Relaxed structures from a DFT study of N at the (20-21)[1-210] symmetric tilt grain boundary in hcp Ru

They can include metastable forms and reference structures, such as a clean host or a free molecule. Learned potentials proposed many of the starting structures, and made any amorphous part.

A periodic cell (NRu131), relaxed in r2SCAN with the first 18 atoms held:
132
Lattice="8.1123 0 0 -4.0562 8.8405 0 0 0 25.0707" pbc="T T T"
Ru 1.352 1.648 0
Ru 4.056 1.648 0
Ru 6.76 1.648 0
Ru -1.352 8.221 0
Ru 1.352 8.221 0
Ru 4.056 8.221 0
Ru -1.352 4.112 1.175
Ru 1.352 4.112 1.175
Ru 4.056 4.112 1.175
Ru -2.704 6.351 1.331
Ru 0 6.351 1.331
Ru 2.704 6.351 1.331
Ru -2.704 6.351 23.74
Ru 0 6.351 23.74
Ru 2.704 6.351 23.74
Ru -1.352 4.112 23.895
Ru 1.352 4.112 23.895
Ru 4.056 4.112 23.895
Ru 1.348 0.005 2.208
Ru 4.054 0.005 2.208
Ru 6.758 0.005 2.209
Ru -0.001 2.249 2.374
Ru 2.704 2.249 2.373
Ru 5.409 2.25 2.376
Ru -0.001 4.716 3.394
Ru 2.702 4.718 3.395
Ru 5.407 4.716 3.394
Ru -1.352 6.998 3.527
Ru 1.353 6.997 3.525
Ru 4.054 6.997 3.526
Ru -0.004 0.618 4.492
Ru 2.701 0.618 4.492
Ru 5.404 0.618 4.491
Ru 1.354 2.869 4.673
Ru 4.056 2.87 4.674
Ru 6.759 2.869 4.668
Ru -1.352 5.357 5.624
Ru 1.351 5.358 5.627
Ru 4.052 5.356 5.632
Ru -2.704 7.62 5.813
Ru -0.003 7.617 5.813
Ru 2.703 7.618 5.819
Ru 1.349 1.238 6.744
Ru 4.057 1.237 6.747
Ru 6.758 1.237 6.745
Ru 0.015 3.498 6.939
Ru 2.704 3.495 6.934
Ru 5.419 3.506 6.949
Ru -2.708 5.994 7.883
Ru -0.019 5.992 7.887
Ru 2.695 5.978 7.889
Ru -1.35 8.242 8.069
Ru 1.351 8.229 8.08
Ru 4.053 8.226 8.064
Ru -0.017 1.849 9.031
Ru 2.697 1.876 9.037
Ru 5.399 1.851 9.029
Ru -1.366 4.126 9.127
Ru 4.088 4.138 9.168
Ru 1.295 4.152 9.204
Ru -1.362 6.636 10.18
Ru 4.067 6.608 10.174
Ru 1.354 0.022 10.34
Ru 1.297 6.58 10.259
Ru 2.699 8.834 10.343
Ru 4.055 0.001 10.354
N 0.831 4.769 11.116
Ru 4.075 2.503 11.21
Ru 6.77 2.503 11.247
Ru 1.307 2.507 11.255
Ru 2.787 4.74 11.377
Ru 5.509 4.742 11.357
Ru 0.004 0.608 12.544
Ru 5.422 0.645 12.533
Ru 2.679 0.663 12.54
Ru -2.697 7.193 12.534
Ru -0.023 7.219 12.549
Ru 2.704 7.199 12.556
Ru -0.067 4.543 12.863
Ru 2.715 4.726 13.732
Ru 5.389 4.715 13.706
Ru 1.334 2.488 13.869
Ru 4.054 2.482 13.872
Ru 6.757 2.461 13.859
Ru -2.695 8.812 14.738
Ru -0.002 8.816 14.709
Ru 2.696 8.809 14.744
Ru -1.316 6.55 14.831
Ru 1.319 6.562 14.843
Ru 4.061 6.577 14.91
Ru -1.333 4.118 15.881
Ru 1.343 4.115 15.913
Ru 4.055 4.114 15.915
Ru 2.704 1.837 16.048
Ru 5.402 1.839 16.05
Ru -0.003 1.838 16.052
Ru -1.35 8.204 16.99
Ru 1.347 8.204 16.991
Ru 4.057 8.205 17.008
Ru -2.7 5.963 17.181
Ru -0.002 5.957 17.176
Ru 2.7 5.967 17.183
Ru -0.002 3.475 18.144
Ru 2.691 3.487 18.122
Ru 5.423 3.486 18.125
Ru 1.35 1.214 18.326
Ru 4.054 1.217 18.325
Ru 6.757 1.214 18.327
Ru -2.7 7.603 19.256
Ru 0.001 7.6 19.256
Ru 2.703 7.603 19.257
Ru -1.351 5.342 19.444
Ru 1.347 5.345 19.444
Ru 4.055 5.341 19.437
Ru 1.356 2.857 20.398
Ru 4.058 2.856 20.4
Ru 6.758 2.855 20.4
Ru 0 0.605 20.579
Ru 2.704 0.606 20.578
Ru 5.406 0.606 20.578
Ru -1.352 6.989 21.546
Ru 1.352 6.989 21.545
Ru 4.057 6.989 21.545
Ru 0 4.709 21.676
Ru 2.705 4.708 21.674
Ru 5.407 4.71 21.673
Ru 0 2.244 22.699
Ru 2.703 2.245 22.696
Ru 5.409 2.246 22.695
Ru 1.35 0 22.862
Ru 4.055 0.001 22.862
Ru 6.759 0 22.862

A slab (NRu132), relaxed in r2SCAN with the first 18 atoms held:
133
Lattice="8.1123 0 0 -4.0562 8.8405 0 0 0 36.81" pbc="T T F"
Ru -2.703 6.355 17.641
Ru 0.001 6.355 17.641
Ru 2.705 6.355 17.641
Ru -1.351 4.115 17.792
Ru 1.353 4.115 17.792
Ru 4.057 4.115 17.792
Ru 1.353 1.653 18.969
Ru 4.057 1.653 18.969
Ru 6.761 1.653 18.969
Ru -1.351 8.226 18.97
Ru 1.353 8.226 18.97
Ru 4.057 8.226 18.97
Ru -1.351 4.113 20.148
Ru 1.353 4.113 20.148
Ru 4.057 4.113 20.148
Ru -2.703 6.352 20.296
Ru 0.001 6.352 20.296
Ru 2.705 6.352 20.296
Ru 0.001 0.597 6.502
Ru 2.705 0.597 6.502
Ru 5.409 0.597 6.502
Ru -2.706 7.224 6.694
Ru -0.002 7.224 6.694
Ru 2.702 7.224 6.694
Ru 0.002 4.715 7.568
Ru 2.706 4.715 7.568
Ru 5.41 4.715 7.569
Ru 1.355 2.494 7.722
Ru 4.06 2.494 7.722
Ru 6.764 2.494 7.722
Ru -2.704 8.826 8.64
Ru 0 8.826 8.64
Ru 2.704 8.826 8.64
Ru -1.354 6.585 8.838
Ru 1.351 6.585 8.838
Ru 4.055 6.585 8.838
Ru -1.352 4.136 9.763
Ru 1.353 4.136 9.764
Ru 4.057 4.136 9.763
Ru 0 1.866 9.947
Ru 2.704 1.866 9.946
Ru 5.408 1.866 9.946
Ru -1.351 8.228 10.924
Ru 1.353 8.227 10.924
Ru 4.057 8.227 10.924
Ru -2.704 5.962 11.106
Ru 0 5.962 11.106
Ru 2.704 5.962 11.106
Ru 0.002 3.49 12.049
Ru 2.706 3.49 12.049
Ru 5.41 3.49 12.049
Ru 1.351 1.236 12.228
Ru 4.055 1.235 12.228
Ru 6.759 1.235 12.228
Ru -2.703 7.614 13.177
Ru 0.001 7.614 13.177
Ru 2.705 7.614 13.177
Ru -1.354 5.352 13.356
Ru 1.35 5.352 13.356
Ru 4.054 5.352 13.356
Ru 1.353 2.867 14.298
Ru 4.057 2.867 14.298
Ru 6.761 2.867 14.298
Ru 0 0.617 14.487
Ru 2.704 0.617 14.487
Ru 5.408 0.617 14.487
Ru -1.352 6.998 15.449
Ru 1.352 6.998 15.449
Ru 4.056 6.998 15.449
Ru 0 4.715 15.584
Ru 2.705 4.715 15.584
Ru 5.409 4.715 15.584
Ru 0.001 2.251 16.597
Ru 2.704 2.251 16.597
Ru 5.409 2.251 16.598
Ru 1.351 0.008 16.763
Ru 4.055 0.007 16.763
Ru 6.759 0.007 16.763
Ru 1.351 0.004 21.172
Ru 4.054 0.005 21.171
Ru 6.761 0.004 21.171
Ru 0.001 2.249 21.341
Ru 2.703 2.249 21.341
Ru 5.408 2.249 21.342
Ru 0.002 4.718 22.357
Ru 2.704 4.718 22.357
Ru 5.409 4.72 22.358
Ru -1.352 6.995 22.49
Ru 1.353 6.998 22.491
Ru 4.057 6.995 22.49
Ru 2.705 0.611 23.45
Ru -0.001 0.611 23.45
Ru 5.408 0.609 23.455
Ru 1.354 2.865 23.626
Ru 4.059 2.865 23.627
Ru 6.76 2.865 23.627
Ru -1.352 5.349 24.589
Ru 4.053 5.349 24.589
Ru 1.351 5.351 24.588
Ru -2.703 7.606 24.765
Ru 0.001 7.604 24.771
Ru 2.706 7.603 24.771
Ru 1.351 1.232 25.695
Ru 4.054 1.229 25.687
Ru 6.761 1.229 25.687
Ru 0.006 3.498 25.893
Ru 2.7 3.498 25.892
Ru 5.409 3.492 25.87
Ru -2.704 5.972 26.864
Ru 0.005 5.968 26.88
Ru 2.698 5.969 26.879
Ru 1.353 8.246 27.037
Ru -1.356 8.252 27.037
Ru 4.062 8.251 27.037
Ru -0.003 1.867 27.975
Ru 2.706 1.868 27.974
Ru 5.408 1.856 27.961
Ru -1.345 4.097 28.159
Ru 1.353 4.086 28.163
Ru 4.051 4.097 28.159
Ru -1.361 6.608 29.103
Ru 1.352 6.618 29.086
Ru 4.066 6.609 29.105
Ru -2.701 8.824 29.231
Ru -0.001 8.815 29.237
Ru 2.711 8.813 29.237
Ru 4.116 2.46 30.093
Ru 6.697 2.46 30.094
Ru 1.35 2.421 30.16
Ru 5.408 4.716 30.299
Ru -0.082 4.7 30.386
Ru 2.787 4.699 30.385
N 1.353 3.965 31.379

A slab (NRu132), relaxed in r2SCAN with the first 18 atoms held:
133
Lattice="8.1123 0 0 -4.0562 8.8405 0 0 0 36.81" pbc="T T F"
Ru -2.703 6.355 17.641
Ru 0.001 6.355 17.641
Ru 2.705 6.355 17.641
Ru -1.351 4.115 17.792
Ru 1.353 4.115 17.792
Ru 4.057 4.115 17.792
Ru 1.353 1.653 18.969
Ru 4.057 1.653 18.969
Ru 6.761 1.653 18.969
Ru -1.351 8.226 18.97
Ru 1.353 8.226 18.97
Ru 4.057 8.226 18.97
Ru -1.351 4.113 20.148
Ru 1.353 4.113 20.148
Ru 4.057 4.113 20.148
Ru -2.703 6.352 20.296
Ru 0.001 6.352 20.296
Ru 2.705 6.352 20.296
N 1.355 5.822 6.269
Ru 0 0.595 6.487
Ru 2.707 0.592 6.487
Ru 5.409 0.67 6.516
Ru -2.706 7.236 6.703
Ru -0.03 7.178 6.671
Ru 2.733 7.182 6.672
Ru 0.014 4.703 7.525
Ru 2.69 4.705 7.523
Ru 5.41 4.713 7.575
Ru 1.353 2.458 7.731
Ru 4.043 2.495 7.72
Ru 6.775 2.494 7.719
Ru 6.767 -0.001 8.632
Ru -2.703 8.836 8.642
Ru -0.005 8.839 8.631
Ru -1.356 6.597 8.835
Ru 4.059 6.597 8.835
Ru 1.352 6.608 8.881
Ru -1.354 4.141 9.759
Ru 1.352 4.129 9.761
Ru 4.058 4.141 9.76
Ru -0.001 1.866 9.948
Ru 2.706 1.866 9.947
Ru 5.408 1.874 9.951
Ru -1.353 8.227 10.923
Ru 1.353 8.231 10.926
Ru 4.058 8.227 10.924
Ru -2.704 5.967 11.11
Ru 0.001 5.961 11.103
Ru 2.703 5.96 11.102
Ru 0.003 3.495 12.044
Ru 2.703 3.495 12.045
Ru 5.409 3.498 12.049
Ru 1.35 1.238 12.229
Ru 4.056 1.238 12.226
Ru 6.757 1.239 12.226
Ru -2.703 7.615 13.172
Ru 0 7.617 13.174
Ru 2.706 7.617 13.174
Ru -1.355 5.353 13.359
Ru 1.35 5.355 13.357
Ru 4.055 5.354 13.36
Ru 1.353 2.87 14.298
Ru 4.058 2.868 14.298
Ru 6.76 2.868 14.298
Ru 0.001 0.618 14.486
Ru 2.703 0.618 14.486
Ru 5.408 0.618 14.487
Ru -1.352 7 15.45
Ru 1.352 7 15.45
Ru 4.055 7 15.45
Ru 0 4.716 15.583
Ru 2.704 4.716 15.583
Ru 5.409 4.717 15.583
Ru 0.001 2.251 16.597
Ru 2.704 2.251 16.597
Ru 5.408 2.252 16.597
Ru 1.351 0.008 16.762
Ru 4.055 0.008 16.763
Ru 6.758 0.008 16.763
Ru 1.351 0.005 21.171
Ru 4.055 0.005 21.171
Ru 6.759 0.005 21.171
Ru 0 2.25 21.343
Ru 2.704 2.249 21.343
Ru 5.408 2.249 21.342
Ru 0.001 4.719 22.356
Ru 2.705 4.719 22.356
Ru 5.409 4.719 22.356
Ru -1.352 6.998 22.492
Ru 1.353 6.998 22.492
Ru 4.057 6.998 22.492
Ru 0 0.613 23.452
Ru 2.704 0.613 23.452
Ru 5.408 0.613 23.451
Ru 1.353 2.865 23.626
Ru 4.058 2.865 23.626
Ru 6.762 2.865 23.626
Ru -1.353 5.351 24.587
Ru 1.351 5.351 24.587
Ru 4.055 5.351 24.587
Ru -2.703 7.606 24.768
Ru 0.002 7.606 24.767
Ru 2.706 7.606 24.767
Ru 1.352 1.232 25.696
Ru 4.056 1.232 25.696
Ru 6.76 1.232 25.696
Ru 0.001 3.497 25.88
Ru 2.705 3.497 25.88
Ru 5.409 3.497 25.88
Ru -2.704 5.973 26.867
Ru 0.001 5.973 26.867
Ru 2.705 5.973 26.867
Ru -1.351 8.245 27.045
Ru 1.353 8.245 27.045
Ru 4.057 8.245 27.045
Ru -0.001 1.858 27.967
Ru 2.703 1.858 27.968
Ru 5.407 1.857 27.967
Ru -1.352 4.097 28.168
Ru 1.353 4.097 28.168
Ru 4.057 4.097 28.168
Ru -1.348 6.605 29.09
Ru 1.356 6.605 29.09
Ru 4.06 6.605 29.09
Ru -2.701 8.827 29.238
Ru 0.003 8.827 29.238
Ru 2.707 8.827 29.238
Ru 1.351 2.492 30.113
Ru 4.055 2.492 30.113
Ru 6.759 2.492 30.113
Ru 0.001 4.706 30.305
Ru 2.705 4.706 30.305
Ru 5.409 4.706 30.305

A slab (NRu132), relaxed in r2SCAN with the first 18 atoms held:
133
Lattice="8.1123 0 0 -4.0562 8.8405 0 0 0 36.81" pbc="T T F"
Ru -2.703 6.355 17.641
Ru 0.001 6.355 17.641
Ru 2.705 6.355 17.641
Ru -1.351 4.115 17.792
Ru 1.353 4.115 17.792
Ru 4.057 4.115 17.792
Ru 1.353 1.653 18.969
Ru 4.057 1.653 18.969
Ru 6.761 1.653 18.969
Ru -1.351 8.226 18.97
Ru 1.353 8.226 18.97
Ru 4.057 8.226 18.97
Ru -1.351 4.113 20.148
Ru 1.353 4.113 20.148
Ru 4.057 4.113 20.148
Ru -2.703 6.352 20.296
Ru 0.001 6.352 20.296
Ru 2.705 6.352 20.296
Ru 0 0.608 6.503
Ru 2.704 0.608 6.503
Ru 5.408 0.608 6.503
Ru -2.707 7.236 6.694
Ru -0.002 7.236 6.695
Ru 2.702 7.236 6.694
Ru 0.001 4.726 7.569
Ru 2.705 4.726 7.569
Ru 5.41 4.726 7.569
Ru 1.355 2.504 7.722
Ru 4.059 2.505 7.722
Ru 6.763 2.505 7.722
Ru -2.705 8.836 8.64
Ru -0.001 8.836 8.641
Ru 2.703 8.836 8.641
Ru -1.354 6.596 8.838
Ru 1.35 6.596 8.838
Ru 4.054 6.596 8.838
Ru -1.352 4.146 9.763
Ru 1.352 4.146 9.763
Ru 4.056 4.146 9.763
Ru -0.001 1.876 9.947
Ru 2.704 1.876 9.947
Ru 5.408 1.876 9.947
Ru -1.352 8.236 10.925
Ru 1.352 8.236 10.925
Ru 4.057 8.236 10.925
Ru -2.705 5.971 11.106
Ru 0 5.971 11.106
Ru 2.704 5.971 11.106
Ru 0.001 3.498 12.049
Ru 2.705 3.498 12.049
Ru 5.409 3.498 12.049
Ru 1.351 1.243 12.229
Ru 4.055 1.243 12.228
Ru 6.759 1.243 12.228
Ru -2.704 7.62 13.177
Ru 0.001 7.62 13.177
Ru 2.704 7.62 13.177
Ru -1.355 5.359 13.357
Ru 1.35 5.359 13.357
Ru 4.054 5.359 13.357
Ru 1.353 2.872 14.298
Ru 4.057 2.872 14.298
Ru 6.761 2.872 14.298
Ru 0 0.622 14.487
Ru 2.704 0.622 14.487
Ru 5.408 0.622 14.488
Ru -1.352 7.002 15.449
Ru 1.352 7.002 15.449
Ru 4.056 7.002 15.449
Ru 0 4.718 15.584
Ru 2.705 4.718 15.583
Ru 5.409 4.718 15.584
Ru 0 2.253 16.597
Ru 2.704 2.253 16.597
Ru 5.408 2.253 16.598
Ru 1.351 0.01 16.763
Ru 4.055 0.01 16.763
Ru 6.759 0.01 16.763
Ru 1.351 0.004 21.172
Ru 4.055 0.004 21.17
Ru 6.76 0.004 21.17
Ru 0.001 2.248 21.341
Ru 2.703 2.248 21.341
Ru 5.409 2.25 21.343
Ru 0.002 4.718 22.356
Ru 2.703 4.717 22.355
Ru 5.409 4.723 22.36
Ru -1.351 6.996 22.491
Ru 1.352 6.995 22.489
Ru 4.056 6.996 22.491
Ru -0.001 0.611 23.45
Ru 2.705 0.611 23.45
Ru 5.408 0.608 23.452
Ru 1.354 2.865 23.626
Ru 4.059 2.866 23.625
Ru 6.76 2.866 23.625
Ru -1.351 5.349 24.59
Ru 4.053 5.349 24.589
Ru 1.351 5.354 24.588
Ru -2.703 7.601 24.766
Ru 0.002 7.603 24.772
Ru 2.705 7.603 24.773
Ru 1.351 1.23 25.69
Ru 4.052 1.236 25.688
Ru 6.762 1.236 25.688
Ru 0.006 3.499 25.889
Ru 2.7 3.499 25.89
Ru 5.41 3.498 25.867
Ru -2.704 5.969 26.872
Ru 0.007 5.966 26.897
Ru 2.696 5.966 26.898
Ru -1.35 8.245 27.029
Ru 4.054 8.245 27.03
Ru 1.353 8.252 27.026
Ru 5.408 1.841 27.958
Ru 0.001 1.856 27.959
Ru 2.702 1.856 27.958
Ru -1.353 4.079 28.174
Ru 1.353 4.075 28.16
Ru 4.06 4.079 28.174
Ru -1.384 6.61 29.082
Ru 4.089 6.611 29.081
Ru 1.351 6.625 29.163
Ru -2.701 8.825 29.222
Ru -0.01 8.824 29.222
Ru 2.719 8.825 29.223
Ru 1.35 2.428 30.112
Ru 4.073 2.449 30.13
Ru 6.738 2.447 30.132
Ru 5.41 4.695 30.299
Ru -0.072 4.65 30.371
Ru 2.781 4.656 30.37
N 1.353 5.761 30.938
